Relaxed structures: TiN(001) on Mg2SiO4(100) (olivine structure)

The metal film is strained to fit the substrate, and the learned potential PET-MAD placed it. DFT then relaxed the substrate's upper half and the film's two nearest planes, with the rest of the film rigid.

The substrate's slab alone (16 Mg, 32 O and 8 Si atoms), relaxed in r2SCAN+rVV10:
56
Lattice="-5.9557 0 0 0 -9.4864 0 0 0 28.3476" pbc="T T F"
Mg -1.492 -6.914 5.5
Mg -1.492 -2.17 5.5
O -5.801 -6.078 5.678
O -3.137 -6.077 5.678
O -5.801 -1.334 5.678
O -3.137 -1.334 5.678
Si -4.469 -6.73 6.356
Si -4.469 -1.987 6.356
O -4.469 -8.321 6.511
O -4.469 -3.578 6.511
O -1.491 -8.232 6.859
O -1.491 -3.489 6.859
Mg -5.908 -9.463 7.341
Mg -3.03 -9.463 7.342
Mg -5.908 -4.72 7.341
Mg -3.03 -4.72 7.342
O -4.469 -6.024 7.875
O -4.469 -1.28 7.875
O -1.491 -5.875 8.245
O -1.491 -1.131 8.245
Si -1.491 -7.482 8.363
Si -1.491 -2.739 8.363
O -2.788 -8.188 9.05
O -0.193 -8.188 9.05
O -2.788 -3.445 9.05
O -0.193 -3.444 9.05
Mg -4.467 -7.156 9.618
Mg -4.467 -2.413 9.618
Mg -1.491 -4.774 10.202
Mg -1.491 -0.03 10.202
O -5.767 -5.814 10.746
O -3.171 -5.814 10.746
O -5.767 -1.071 10.746
O -3.171 -1.071 10.746
Si -4.469 -5.108 11.431
Si -4.469 -0.365 11.431
O -4.469 -8.244 11.55
O -4.469 -3.5 11.55
O -1.491 -8.388 11.928
O -1.491 -3.645 11.928
Mg -2.931 -7.086 12.455
Mg -0.051 -7.086 12.455
Mg -2.931 -2.343 12.455
Mg -0.051 -2.343 12.455
O -4.469 -5.856 12.938
O -4.469 -1.113 12.938
O -1.491 -5.943 13.286
O -1.491 -1.2 13.286
Si -1.491 -9.096 13.447
Si -1.491 -4.353 13.447
O -2.824 -8.444 14.124
O -0.159 -8.444 14.124
O -2.824 -3.7 14.124
O -0.159 -3.7 14.124
Mg -4.469 -9.281 14.296
Mg -4.469 -4.537 14.296

The strained film alone (24 N and 24 Ti atoms), relaxed in r2SCAN+rVV10:
48
Lattice="-5.9557 0 0 0 -9.4864 0 0 0 28.3476" pbc="T T F"
N -4.345 -7.99 16.574
N -1.367 -7.99 16.574
N -4.345 -4.828 16.574
N -1.367 -4.828 16.574
N -4.345 -1.666 16.574
N -1.367 -1.666 16.574
Ti -5.835 -6.411 16.728
Ti -2.858 -6.411 16.728
Ti -5.835 -3.249 16.728
Ti -2.858 -3.249 16.728
Ti -5.835 -0.087 16.728
Ti -2.858 -0.087 16.728
Ti -4.348 -7.992 18.71
Ti -1.37 -7.992 18.71
N -5.835 -6.41 18.688
N -2.857 -6.41 18.688
Ti -4.348 -4.83 18.71
Ti -1.37 -4.83 18.71
N -5.835 -3.248 18.688
N -2.857 -3.248 18.688
Ti -4.348 -1.667 18.71
Ti -1.37 -1.667 18.71
N -5.835 -0.086 18.688
N -2.857 -0.086 18.688
N -4.346 -7.991 20.788
N -1.368 -7.991 20.788
Ti -5.835 -6.41 20.788
Ti -2.857 -6.41 20.788
N -4.346 -4.829 20.788
N -1.368 -4.829 20.788
Ti -5.835 -3.247 20.788
Ti -2.857 -3.247 20.788
N -4.346 -1.666 20.788
N -1.368 -1.666 20.788
Ti -5.835 -0.085 20.788
Ti -2.857 -0.085 20.788
Ti -4.346 -7.991 22.9
Ti -1.368 -7.991 22.9
N -5.835 -6.41 22.9
N -2.857 -6.41 22.9
Ti -4.346 -4.829 22.9
Ti -1.368 -4.829 22.9
N -5.835 -3.247 22.9
N -2.857 -3.247 22.9
Ti -4.346 -1.666 22.9
Ti -1.368 -1.666 22.9
N -5.835 -0.085 22.9
N -2.857 -0.085 22.9
